Relaxed structures: LaFe5Al7

In LaFe5Al7, one Fe atom in 10 (next to 7 Al and 3 Fe) was replaced by Co, Ru or Au. All runs used one cell of 26 atoms, in which the atoms and the lattice relaxed.

LaFe5Al7 (C2), spin-polarized, relaxed in r2SCAN (doubtful):
{"group": "C2", "cell": {"a": 10.176, "b": 8.88, "c": 5.01, "beta": 119.47}, "sites": [["Al", "2a", 0, 0.3392, 0], ["Al", "2a", 0, 0.651, 0], ["Al", "2b", 0, 0.7641, 0.5], ["Al", "4c", 0.152, 0.4882, 0.6522], ["Al", "4c", 0.219, 0.9979, 0.719], ["Fe", "2b", 0, 0.2346, 0.5], ["Fe", "4c", 0.2489, 0.2438, 0.5004], ["Fe", "4c", 0.2489, 0.2438, 0.9974], ["La", "2a", 0, 0.9993, 0]]}

Co substituting for Fe (next to 7 Al and 3 Fe) in LaFe5Al7 (C2), 1 in 10, spin-polarized, relaxed in PBEsol:
26
Lattice="-2.4848 -4.3267 -4.3337 -2.4824 -4.3347 4.3403 -7.453 4.3287 4.3308" pbc="T T T"
Al -2.481 -4.324 -1.383
Al -4.971 -5.669 -0.139
Al -4.975 -2.998 -0.12
Al -7.453 -1.869 -0.009
Al -2.491 -1.862 0.011
La -9.938 -0.001 0.014
La -4.97 0.003 0.001
Al -7.447 -4.334 1.318
Al -2.489 -4.318 1.333
Fe -7.449 0 2.015
Fe -2.468 0.014 2.005
Fe -6.206 -6.519 2.12
Fe -3.733 -6.506 2.116
Fe -8.702 -2.154 2.114
Fe -6.209 -2.157 2.113
Co -3.75 -2.173 2.117
Al -9.936 -4.332 2.311
Al -4.967 -4.334 2.318
Al -4.957 -0.009 2.937
Al -7.445 -1.343 4.211
Al -7.463 1.337 4.208
Al -9.939 -2.46 4.329
Al -4.968 -2.47 4.326
Fe -8.664 2.18 6.442
Fe -8.691 -2.184 6.451
Fe -6.216 -2.18 6.451

Co substituting for Fe (next to 7 Al and 3 Fe) in LaFe5Al7 (C2), 1 in 10, spin-polarized, relaxed in r2SCAN (doubtful):
26
Lattice="-2.4983 -4.4181 -4.428 -2.4968 -4.4212 4.4302 -7.5091 4.4281 4.4262" pbc="T T T"
Al -2.497 -4.416 -1.416
Al -4.999 -5.761 -0.103
Al -5.002 -3.077 -0.102
Al -7.51 -1.929 -0.018
Al -2.508 -1.935 -0.011
La -5.005 0.001 -0.004
Al -7.493 -4.415 1.337
Al -2.504 -4.411 1.334
Fe -7.501 0.004 2.075
Fe -2.501 0.003 2.066
Fe -6.252 -6.642 2.163
Fe -8.749 -2.193 2.155
Fe -6.245 -2.192 2.156
Co -3.754 -2.202 2.165
Fe -1.256 -2.202 2.153
Al -10.003 -4.413 2.34
Al -4.992 -4.408 2.352
Al -5.006 -0.002 3.011
Al -7.498 -1.342 4.318
Al -7.516 1.35 4.323
La -2.497 -4.421 4.424
Al -10 -2.474 4.406
Al -4.995 -2.486 4.405
Fe -11.249 -2.198 6.582
Fe -8.758 -2.217 6.588
Fe -6.246 -2.226 6.591

Ru substituting for Fe (next to 7 Al and 3 Fe) in LaFe5Al7 (C2), 1 in 10, spin-polarized, relaxed in PBEsol:
26
Lattice="-2.5112 -4.3578 -4.3507 -2.5231 -4.3462 4.346 -7.5123 4.332 4.3643" pbc="T T T"
Al -5.02 -5.698 -0.129
Al -5.016 -3.016 -0.128
Al -7.526 -1.9 -0.006
Al -2.49 -1.878 -0.019
La -10.018 -0.025 0.023
La -5.02 -0.01 0.014
Al -7.547 -4.37 1.332
Al -2.522 -4.357 1.326
Fe -7.519 -0.024 2.033
Fe -2.463 0.045 2.022
Fe -6.274 -6.549 2.12
Fe -11.213 -2.169 2.12
Fe -8.79 -2.183 2.13
Fe -6.331 -2.175 2.137
Ru -3.801 -2.187 2.121
Al -10.041 -4.373 2.321
Al -5.048 -4.387 2.315
Al -10.007 -0.018 2.962
Al -5.017 0.013 2.963
Al -7.541 -1.36 4.246
Al -7.51 1.331 4.225
Al -10.038 -2.492 4.356
Al -5.036 -2.49 4.362
Fe -11.297 -2.213 6.471
Fe -8.781 -2.197 6.477
Fe -6.286 -2.184 6.476

Ru substituting for Fe (next to 7 Al and 3 Fe) in LaFe5Al7 (C2), 1 in 10, spin-polarized, relaxed in r2SCAN (doubtful):
26
Lattice="-2.5269 -4.4418 -4.4376 -2.5381 -4.4343 4.4365 -7.5665 4.4205 4.4506" pbc="T T T"
Al -5.08 -5.794 -0.118
Al -5.028 -3.091 -0.085
Al -7.579 -1.987 -0.02
Al -2.521 -1.92 -0.017
Al -2.545 -4.422 1.339
Al -7.593 -4.46 1.352
Fe -7.566 -0.01 2.1
Fe -2.487 0.043 2.08
Fe -6.322 -6.666 2.167
Fe -8.839 -2.225 2.168
Fe -6.39 -2.221 2.178
Ru -3.809 -2.246 2.169
Al -10.108 -4.456 2.348
Al -5.074 -4.455 2.358
Al -10.07 -0.007 3.025
Al -5.04 -0.027 3.017
Al -7.583 -1.364 4.346
Al -7.579 1.338 4.337
La -12.607 -4.458 4.442
La -7.621 -4.443 4.441
Al -10.107 -2.479 4.427
Al -5.059 -2.53 4.427
Fe -11.36 -2.245 6.602
Fe -8.848 -2.241 6.608
Fe -6.311 -2.241 6.614
Fe -8.78 2.23 6.601

Au substituting for Fe (next to 7 Al and 3 Fe) in LaFe5Al7 (C2), 1 in 10, spin-polarized, relaxed in PBEsol:
26
Lattice="-2.5155 -4.381 -4.3747 -2.523 -4.3579 4.3559 -7.5365 4.3666 4.3834" pbc="T T T"
La -2.519 -4.378 -4.359
Al -5.124 -3.046 -0.179
Al -4.936 -5.692 -0.098
Al -2.459 -1.909 -0.061
Al -7.549 -1.861 -0.003
Al -7.562 -4.387 1.31
Fe -7.541 -0.01 2.045
Fe -2.426 0.072 2.018
Fe -6.299 -6.585 2.118
Fe -8.804 -2.184 2.133
Au -3.784 -2.203 2.135
Fe -11.199 -2.139 2.105
Fe -6.398 -2.192 2.157
Al -10.057 -4.374 2.325
Al -5.09 -4.419 2.323
Al -10.017 0.003 2.972
Al -5.092 0.067 2.979
Al -7.53 1.357 4.237
Al -7.562 -1.351 4.265
La -7.544 -4.369 4.355
Al -10.051 -2.529 4.362
Al -5.095 -2.478 4.411
Al -10.008 -0.067 5.685
Fe -11.306 -2.179 6.478
Fe -8.807 -2.18 6.493
Fe -6.324 -2.166 6.506

Au substituting for Fe (next to 7 Al and 3 Fe) in LaFe5Al7 (C2), 1 in 10, spin-polarized, relaxed in r2SCAN (doubtful):
26
Lattice="-2.5373 -4.4504 -4.4618 -2.5375 -4.4336 4.4451 -7.5997 4.443 4.4621" pbc="T T T"
Al -5.142 -3.118 -0.151
Al -4.994 -5.768 -0.085
Al -2.493 -1.962 -0.073
Al -7.618 -1.932 -0.012
Al -7.613 -4.452 1.323
Fe -11.301 -2.177 2.135
Fe -7.6 0.003 2.077
Fe -2.469 0.077 2.075
Fe -6.347 -6.689 2.165
Fe -8.871 -2.216 2.168
Fe -6.444 -2.219 2.195
Au -3.819 -2.234 2.172
Al -10.137 -4.446 2.346
Al -5.116 -4.485 2.36
Al -10.107 0.013 3.033
Al -5.151 0.053 3.063
Al -7.6 1.353 4.336
La -12.67 -4.441 4.444
La -7.606 -4.438 4.435
Al -10.126 -2.518 4.423
Al -7.612 -1.348 4.356
Al -5.116 -2.495 4.488
Al -10.091 -0.048 5.771
Fe -11.385 -2.21 6.594
Fe -8.878 -2.226 6.619
Fe -6.344 -2.23 6.645
